Relaxed surfaces of TmPt2Sn (P63/mmc)

Miller indices refer to the conventional cell with roughly a = 4.5 Å, c = 9.0 Å. A slab's termination, or an adsorbate's site, needn't be the most stable one. Unless it was free, the lattice is the bulk crystal's, which may come from another functional.

A (10-13) slab (12 Pt, 6 Sn and 6 Tm atoms), relaxed in RPBE with the first 8 atoms held:
24
Lattice="4.5763 0 0 2.2881 14.9643 0 0 0 21.5696" pbc="T T F"
Tm 4.576 2.039 10.109
Pt 4.576 11.975 10.057
Pt 2.288 7.068 10.162
Sn 4.576 5.518 10.31
Pt 2.288 3.968 10.458
Tm 4.576 8.997 10.51
Pt 2.288 14.025 10.563
Sn 2.288 11.426 11.513
Sn 2.289 8.571 7.66
Pt 4.576 0.242 7.771
Tm 2.289 5.205 7.896
Pt 4.576 10.084 7.934
Pt 4.577 7.04 8.06
Tm 2.288 11.99 8.228
Pt 2.287 2.186 8.317
Sn 4.576 14.424 8.774
Tm 4.576 14.015 12.296
Pt 4.575 3.971 12.551
Pt 2.288 8.818 12.593
Pt 4.576 0.949 12.656
Pt 4.576 10.719 12.733
Tm 2.288 5.853 12.792
Sn 2.287 2.451 12.965
Sn 4.576 8.184 13.886

A (10-13) slab (12 Pt, 6 Sn and 6 Tm atoms), relaxed in RPBE with the first 15 atoms held:
24
Lattice="4.5763 0 0 2.2881 14.9643 0 0 0 21.5696" pbc="T T F"
Sn 2.289 8.571 6.41
Pt 4.576 0.242 6.521
Tm 2.289 5.205 6.646
Pt 4.576 10.084 6.684
Pt 4.577 7.04 6.81
Tm 2.288 11.99 6.978
Pt 2.287 2.186 7.067
Sn 4.576 14.424 7.524
Pt 4.576 11.975 8.807
Tm 4.576 2.039 8.859
Pt 2.288 7.068 8.912
Sn 4.576 5.518 9.06
Pt 2.288 3.968 9.208
Tm 4.576 8.997 9.26
Pt 2.288 14.025 9.313
Sn 2.289 11.583 10.584
Tm 4.576 14.058 11.039
Pt 4.575 3.97 11.302
Pt 4.576 0.968 11.412
Pt 2.288 8.818 11.361
Tm 2.288 5.841 11.542
Pt 4.577 10.679 11.517
Sn 2.287 2.458 11.718
Sn 4.577 8.118 12.595

A (10-13) slab (12 Pt, 6 Sn and 6 Tm atoms), relaxed in RPBE with the first 9 atoms held:
24
Lattice="4.5763 0 0 2.2881 14.9643 0 0 0 21.5696" pbc="T T F"
Sn 4.576 8.184 6.434
Sn 2.287 2.451 7.355
Tm 2.288 5.853 7.527
Pt 4.576 10.719 7.587
Pt 4.576 0.949 7.664
Pt 2.288 8.818 7.726
Pt 4.575 3.971 7.769
Tm 4.576 14.015 8.023
Sn 2.288 11.426 8.807
Pt 2.288 13.994 9.717
Pt 2.289 3.986 9.804
Tm 4.576 9.001 9.86
Sn 4.576 5.564 9.962
Pt 2.288 7.108 10.2
Tm 4.575 2.047 10.276
Pt 4.575 12.068 10.396
Sn 4.576 14.497 11.575
Pt 2.286 2.251 12.023
Tm 2.287 12.048 12.138
Pt 4.577 7.049 12.26
Tm 2.289 5.218 12.406
Pt 4.576 10.098 12.419
Pt 4.576 0.274 12.594
Sn 2.288 8.588 12.693

A (10-13) slab with C added as an adsorbate (1 C, 24 Pt, 12 Sn and 12 Tm atoms), relaxed in RPBE with the first 18 atoms held:
49
Lattice="9.1525 0 0 2.2881 14.9643 0 0 0 21.5696" pbc="T T F"
Sn 4.576 8.184 6.434
Sn 9.152 8.184 6.434
Sn 2.287 2.451 7.355
Sn 6.864 2.451 7.355
Tm 2.288 5.853 7.527
Tm 6.864 5.853 7.527
Pt 4.576 10.719 7.587
Pt 9.153 10.719 7.587
Pt 4.576 0.949 7.664
Pt 9.152 0.949 7.664
Pt 2.288 8.818 7.726
Pt 6.864 8.818 7.726
Pt 4.575 3.971 7.769
Pt 9.151 3.971 7.769
Tm 4.576 14.015 8.023
Tm 9.152 14.015 8.023
Sn 2.288 11.426 8.807
Sn 6.864 11.426 8.807
Pt 6.868 14.017 9.738
Pt 2.284 4.002 9.811
Pt 6.864 4.012 9.809
Pt 2.286 14.031 9.814
Tm 4.578 9.021 9.87
Tm 9.15 9.021 9.86
Sn 4.575 5.578 9.974
Sn 9.152 5.568 9.981
Tm 4.582 2.109 10.105
Tm 9.146 2.131 10.184
Pt 2.288 7.105 10.209
Pt 6.861 7.113 10.204
Pt 4.575 12.147 10.42
Pt 9.155 12.143 10.413
Sn 4.245 14.54 11.936
Sn 9.508 14.524 11.976
Tm 2.286 11.811 12.087
Tm 6.87 12.033 12.12
Pt 4.591 0.163 12.338
Pt 2.669 2.354 12.324
Pt 6.505 2.353 12.335
Pt 4.578 7.053 12.267
Pt 9.148 7.071 12.272
Tm 2.267 5.201 12.447
Tm 6.879 5.205 12.448
Pt 4.598 10.075 12.425
Pt 9.133 10.069 12.414
Pt 9.163 1.46 12.724
C 4.586 2.206 12.665
Sn 2.294 8.539 12.746
Sn 6.86 8.556 12.744

A (10-13) slab with C added as an adsorbate (1 C, 24 Pt, 12 Sn and 12 Tm atoms), relaxed in RPBE with the first 18 atoms held:
49
Lattice="9.1525 0 0 2.2881 14.9643 0 0 0 21.5696" pbc="T T F"
Sn 4.576 8.184 6.434
Sn 9.152 8.184 6.434
Sn 2.287 2.451 7.355
Sn 6.864 2.451 7.355
Tm 2.288 5.853 7.527
Tm 6.864 5.853 7.527
Pt 4.576 10.719 7.587
Pt 9.153 10.719 7.587
Pt 4.576 0.949 7.664
Pt 9.152 0.949 7.664
Pt 2.288 8.818 7.726
Pt 6.864 8.818 7.726
Pt 4.575 3.971 7.769
Pt 9.151 3.971 7.769
Tm 4.576 14.015 8.023
Tm 9.152 14.015 8.023
Sn 2.288 11.426 8.807
Sn 6.864 11.426 8.807
Pt 2.204 14.054 9.748
Pt 2.288 3.925 9.827
Pt 6.861 4.01 9.798
Tm 4.586 8.943 9.842
Pt 6.952 14.057 9.755
Tm 9.141 9.034 9.864
Sn 4.551 5.538 9.996
Sn 9.174 5.544 9.968
Pt 2.273 7.122 10.194
Pt 6.876 7.095 10.199
Tm 4.62 2.041 10.307
Tm 9.109 2.041 10.314
Pt 4.577 11.908 10.359
Pt 9.156 12.322 10.513
Sn 4.574 14.487 11.049
Pt 6.863 2.252 11.982
Pt 2.295 2.352 12.131
Pt 9.146 7.06 12.249
Tm 2.341 12.107 12.178
Tm 6.813 12.108 12.174
Pt 4.578 7.045 12.271
Tm 6.865 5.244 12.411
Tm 2.281 5.252 12.443
Pt 4.578 10.036 12.423
Pt 9.148 10.178 12.371
Sn 9.156 14.484 12.446
Sn 2.258 8.626 12.679
Sn 6.891 8.611 12.683
Pt 0.402 0.006 12.881
Pt 4.18 0.014 12.869
C 2.289 0.69 13.213

A (10-13) slab (24 Pt, 12 Sn and 12 Tm atoms), relaxed in RPBE with the first 18 atoms held:
48
Lattice="9.1525 0 0 2.2881 14.9643 0 0 0 21.5696" pbc="T T F"
Sn 4.576 8.184 6.434
Sn 9.152 8.184 6.434
Sn 2.287 2.451 7.355
Sn 6.864 2.451 7.355
Tm 2.288 5.853 7.527
Tm 6.864 5.853 7.527
Pt 4.576 10.719 7.587
Pt 9.153 10.719 7.587
Pt 4.576 0.949 7.664
Pt 9.152 0.949 7.664
Pt 2.288 8.818 7.726
Pt 6.864 8.818 7.726
Pt 4.575 3.971 7.769
Pt 9.151 3.971 7.769
Tm 4.576 14.015 8.023
Tm 9.152 14.015 8.023
Sn 2.288 11.426 8.807
Sn 6.864 11.426 8.807
Pt 2.289 13.995 9.715
Pt 6.867 13.995 9.714
Pt 2.282 3.986 9.802
Pt 6.858 3.986 9.803
Tm 4.576 9.002 9.855
Tm 9.153 9.002 9.855
Sn 4.571 5.568 9.959
Sn 9.147 5.568 9.958
Pt 2.284 7.114 10.193
Pt 6.861 7.114 10.193
Tm 4.566 2.052 10.285
Tm 9.141 2.052 10.284
Pt 4.576 12.066 10.405
Pt 9.151 12.071 10.406
Sn 4.591 14.524 11.523
Sn 9.168 14.521 11.538
Pt 2.267 2.257 12.038
Pt 6.843 2.257 12.037
Tm 2.29 12.067 12.15
Tm 6.863 12.069 12.15
Pt 4.575 7.06 12.253
Pt 9.152 7.06 12.252
Tm 2.285 5.233 12.403
Tm 6.863 5.234 12.404
Pt 4.581 10.106 12.413
Pt 9.158 10.108 12.413
Pt 4.59 0.247 12.615
Pt 9.173 0.25 12.614
Sn 2.29 8.603 12.696
Sn 6.867 8.604 12.696

A (10-13) slab with CH3 added as an adsorbate (1 C, 3 H, 24 Pt, 12 Sn and 12 Tm atoms), relaxed in RPBE with the first 18 atoms held:
52
Lattice="9.1525 0 0 2.2881 14.9643 0 0 0 21.5696" pbc="T T F"
Sn 4.576 8.184 6.434
Sn 9.152 8.184 6.434
Sn 2.287 2.451 7.355
Sn 6.864 2.451 7.355
Tm 2.288 5.853 7.527
Tm 6.864 5.853 7.527
Pt 4.576 10.719 7.587
Pt 9.153 10.719 7.587
Pt 4.576 0.949 7.664
Pt 9.152 0.949 7.664
Pt 2.288 8.818 7.726
Pt 6.864 8.818 7.726
Pt 4.575 3.971 7.769
Pt 9.151 3.971 7.769
Tm 4.576 14.015 8.023
Tm 9.152 14.015 8.023
Sn 2.288 11.426 8.807
Sn 6.864 11.426 8.807
Pt 2.268 14.002 9.706
Pt 6.884 14.003 9.704
Pt 2.285 3.974 9.8
Pt 6.864 3.974 9.809
Tm 4.58 9.012 9.851
Tm 9.148 8.999 9.854
Sn 4.565 5.558 9.962
Sn 9.162 5.557 9.97
Pt 2.29 7.135 10.175
Pt 6.861 7.107 10.195
Tm 4.541 2.031 10.318
Tm 9.185 2.029 10.315
Pt 4.576 12.136 10.409
Pt 9.152 12.056 10.405
Sn 4.578 14.656 11.43
Sn 9.158 14.512 11.524
Pt 6.867 2.237 12.004
Pt 2.287 2.258 12.213
Pt 4.585 7.077 12.236
Pt 9.141 7.078 12.241
Tm 2.315 12.117 12.156
Tm 6.84 12.119 12.153
Tm 2.288 5.229 12.419
Tm 6.862 5.252 12.392
Pt 4.575 10.129 12.4
Pt 9.157 10.113 12.409
Pt 4.595 0.138 12.673
Pt 9.143 0.138 12.677
Sn 2.29 8.611 12.675
Sn 6.863 8.627 12.688
C 2.293 3.381 14.09
H 1.391 3.994 14.332
H 3.197 3.992 14.332
H 2.291 2.587 14.847

A (10-13) slab with CH3 added as an adsorbate (1 C, 3 H, 24 Pt, 12 Sn and 12 Tm atoms), relaxed in RPBE with the first 18 atoms held:
52
Lattice="9.1525 0 0 2.2881 14.9643 0 0 0 21.5696" pbc="T T F"
Sn 4.576 8.184 6.434
Sn 9.152 8.184 6.434
Sn 2.287 2.451 7.355
Sn 6.864 2.451 7.355
Tm 2.288 5.853 7.527
Tm 6.864 5.853 7.527
Pt 4.576 10.719 7.587
Pt 9.153 10.719 7.587
Pt 4.576 0.949 7.664
Pt 9.152 0.949 7.664
Pt 2.288 8.818 7.726
Pt 6.864 8.818 7.726
Pt 4.575 3.971 7.769
Pt 9.151 3.971 7.769
Tm 4.576 14.015 8.023
Tm 9.152 14.015 8.023
Sn 2.288 11.426 8.807
Sn 6.864 11.426 8.807
Pt 2.289 13.986 9.696
Pt 2.313 4.005 9.792
Pt 6.839 4.004 9.789
Tm 9.151 8.991 9.847
Sn 9.153 5.578 9.948
Tm 4.578 8.992 9.853
Pt 6.87 14.118 9.909
Sn 4.576 5.584 9.96
Tm 9.154 2.085 10.188
Pt 2.288 7.109 10.204
Pt 6.863 7.108 10.202
Tm 4.578 2.082 10.294
Pt 4.574 12.062 10.371
Pt 9.155 12.063 10.372
Sn 4.682 14.505 11.595
Sn 9.055 14.506 11.601
Pt 2.143 2.257 11.973
Pt 7.011 2.259 11.972
Tm 2.29 12.047 12.106
Tm 6.864 11.858 12.155
Pt 4.571 7.03 12.277
Pt 9.151 7.036 12.26
Pt 9.159 0.253 12.43
Tm 2.277 5.221 12.402
Tm 6.871 5.222 12.398
Pt 4.545 10.059 12.408
Pt 9.184 10.056 12.401
Sn 2.288 8.556 12.728
Sn 6.863 8.551 12.73
Pt 6.87 14.415 13.113
C 6.893 14.268 15.178
H 7.36 13.341 15.544
H 5.183 0.163 15.554
H 5.863 14.328 15.562

A (10-13) slab (24 Pt, 12 Sn and 12 Tm atoms), relaxed in RPBE with the first 18 atoms held:
48
Lattice="9.1525 0 0 2.2881 14.9643 0 0 0 21.5696" pbc="T T F"
Sn 4.576 8.184 6.434
Sn 9.152 8.184 6.434
Sn 2.287 2.451 7.355
Sn 6.864 2.451 7.355
Tm 2.288 5.853 7.527
Tm 6.864 5.853 7.527
Pt 4.576 10.719 7.587
Pt 9.153 10.719 7.587
Pt 4.576 0.949 7.664
Pt 9.152 0.949 7.664
Pt 2.288 8.818 7.726
Pt 6.864 8.818 7.726
Pt 4.575 3.971 7.769
Pt 9.151 3.971 7.769
Tm 4.576 14.015 8.023
Tm 9.152 14.015 8.023
Sn 2.288 11.426 8.807
Sn 6.864 11.426 8.807
Pt 2.288 13.986 9.66
Pt 2.305 3.996 9.796
Pt 6.844 3.996 9.79
Pt 6.869 14.056 9.803
Tm 4.576 9.008 9.862
Tm 9.153 9.005 9.86
Sn 4.575 5.573 9.957
Sn 9.153 5.567 9.952
Tm 9.152 2.044 10.188
Pt 2.288 7.108 10.199
Pt 6.864 7.101 10.195
Tm 4.577 2.046 10.253
Pt 4.598 12.122 10.425
Pt 9.133 12.119 10.424
Pt 2.171 2.192 11.917
Pt 6.981 2.197 11.918
Sn 4.924 14.477 11.902
Sn 8.813 14.48 11.901
Tm 2.29 12.093 12.104
Tm 6.866 11.793 12.206
Pt 9.158 0.082 12.33
Pt 4.571 7.004 12.275
Pt 9.154 7.006 12.265
Tm 2.281 5.197 12.398
Tm 6.867 5.2 12.393
Pt 4.532 10.033 12.411
Pt 9.2 10.034 12.409
Sn 2.287 8.529 12.735
Sn 6.865 8.52 12.723
Pt 6.87 14.027 13.674

A (10-13) slab with C added as an adsorbate (1 C, 24 Pt, 12 Sn and 12 Tm atoms), relaxed in RPBE with the first 30 atoms held:
49
Lattice="9.1525 0 0 2.2881 14.9643 0 0 0 21.5696" pbc="T T F"
Sn 2.289 8.571 6.41
Sn 6.865 8.571 6.41
Pt 4.576 0.242 6.521
Pt 9.152 0.242 6.521
Tm 2.289 5.205 6.646
Tm 6.865 5.205 6.646
Pt 4.576 10.084 6.684
Pt 9.153 10.084 6.684
Pt 4.577 7.04 6.81
Pt 9.153 7.04 6.81
Tm 2.288 11.99 6.978
Tm 6.864 11.99 6.978
Pt 2.287 2.186 7.067
Pt 6.864 2.186 7.067
Sn 4.576 14.424 7.524
Sn 9.152 14.424 7.524
Pt 4.576 11.975 8.807
Pt 9.153 11.975 8.807
Tm 4.576 2.039 8.859
Tm 9.153 2.039 8.859
Pt 2.288 7.068 8.912
Pt 6.864 7.068 8.912
Sn 4.576 5.518 9.06
Sn 9.153 5.518 9.06
Pt 2.288 3.968 9.208
Pt 6.864 3.968 9.208
Tm 4.576 8.997 9.26
Tm 9.153 8.997 9.26
Pt 2.288 14.025 9.313
Pt 6.864 14.025 9.313
Sn 6.863 11.511 10.504
Tm 4.662 13.933 11.089
Tm 9.063 13.926 11.084
Pt 9.151 3.95 11.277
Pt 4.575 3.989 11.296
Pt 2.29 8.739 11.318
Pt 6.862 8.838 11.293
Pt 4.577 0.984 11.431
C 2.286 14.036 11.415
Tm 6.872 5.834 11.538
Tm 2.283 5.856 11.545
Pt 4.575 10.698 11.549
Pt 9.152 10.696 11.55
Pt 9.156 1.05 11.618
Sn 2.297 2.457 11.728
Sn 6.856 2.456 11.735
Sn 2.287 11.84 12.022
Sn 4.607 8.121 12.575
Sn 9.12 8.113 12.566

A (10-13) slab with C added as an adsorbate (1 C, 24 Pt, 12 Sn and 12 Tm atoms), relaxed in RPBE with the first 30 atoms held:
49
Lattice="9.1525 0 0 2.2881 14.9643 0 0 0 21.5696" pbc="T T F"
Sn 2.289 8.571 6.41
Sn 6.865 8.571 6.41
Pt 4.576 0.242 6.521
Pt 9.152 0.242 6.521
Tm 2.289 5.205 6.646
Tm 6.865 5.205 6.646
Pt 4.576 10.084 6.684
Pt 9.153 10.084 6.684
Pt 4.577 7.04 6.81
Pt 9.153 7.04 6.81
Tm 2.288 11.99 6.978
Tm 6.864 11.99 6.978
Pt 2.287 2.186 7.067
Pt 6.864 2.186 7.067
Sn 4.576 14.424 7.524
Sn 9.152 14.424 7.524
Pt 4.576 11.975 8.807
Pt 9.153 11.975 8.807
Tm 4.576 2.039 8.859
Tm 9.153 2.039 8.859
Pt 2.288 7.068 8.912
Pt 6.864 7.068 8.912
Sn 4.576 5.518 9.06
Sn 9.153 5.518 9.06
Pt 2.288 3.968 9.208
Pt 6.864 3.968 9.208
Tm 4.576 8.997 9.26
Tm 9.153 8.997 9.26
Pt 2.288 14.025 9.313
Pt 6.864 14.025 9.313
Sn 2.281 11.574 10.557
Sn 6.867 11.595 10.584
Tm 4.576 14.032 11.048
Tm 9.153 14.031 11.043
Pt 9.153 3.896 11.247
Pt 4.575 0.938 11.387
Pt 9.155 0.933 11.425
Pt 2.265 8.86 11.364
Pt 6.88 8.856 11.362
Pt 4.573 10.696 11.5
Pt 9.151 10.733 11.537
Tm 2.233 5.908 11.565
Tm 6.918 5.903 11.563
Sn 2.279 2.416 11.696
Sn 6.876 2.414 11.702
Pt 4.578 3.806 11.695
C 4.576 5.796 11.936
Sn 4.571 7.945 12.518
Sn 9.15 8.24 12.675

A (10-13) slab (24 Pt, 12 Sn and 12 Tm atoms), relaxed in RPBE with the first 30 atoms held:
48
Lattice="9.1525 0 0 2.2881 14.9643 0 0 0 21.5696" pbc="T T F"
Sn 2.289 8.571 6.41
Sn 6.865 8.571 6.41
Pt 4.576 0.242 6.521
Pt 9.152 0.242 6.521
Tm 2.289 5.205 6.646
Tm 6.865 5.205 6.646
Pt 4.576 10.084 6.684
Pt 9.153 10.084 6.684
Pt 4.577 7.04 6.81
Pt 9.153 7.04 6.81
Tm 2.288 11.99 6.978
Tm 6.864 11.99 6.978
Pt 2.287 2.186 7.067
Pt 6.864 2.186 7.067
Sn 4.576 14.424 7.524
Sn 9.152 14.424 7.524
Pt 4.576 11.975 8.807
Pt 9.153 11.975 8.807
Tm 4.576 2.039 8.859
Tm 9.153 2.039 8.859
Pt 2.288 7.068 8.912
Pt 6.864 7.068 8.912
Sn 4.576 5.518 9.06
Sn 9.153 5.518 9.06
Pt 2.288 3.968 9.208
Pt 6.864 3.968 9.208
Tm 4.576 8.997 9.26
Tm 9.153 8.997 9.26
Pt 2.288 14.025 9.313
Pt 6.864 14.025 9.313
Sn 2.276 11.608 10.624
Sn 6.853 11.592 10.599
Tm 4.57 14.073 11.034
Tm 9.142 14.073 11.035
Pt 4.563 3.966 11.299
Pt 9.139 3.964 11.299
Pt 4.563 0.975 11.415
Pt 9.14 0.973 11.414
Pt 2.275 8.82 11.367
Pt 6.851 8.817 11.368
Tm 2.278 5.847 11.54
Tm 6.857 5.845 11.541
Pt 4.565 10.681 11.521
Pt 9.138 10.681 11.522
Sn 2.275 2.468 11.731
Sn 6.852 2.467 11.731
Sn 4.566 8.131 12.601
Sn 9.142 8.133 12.604
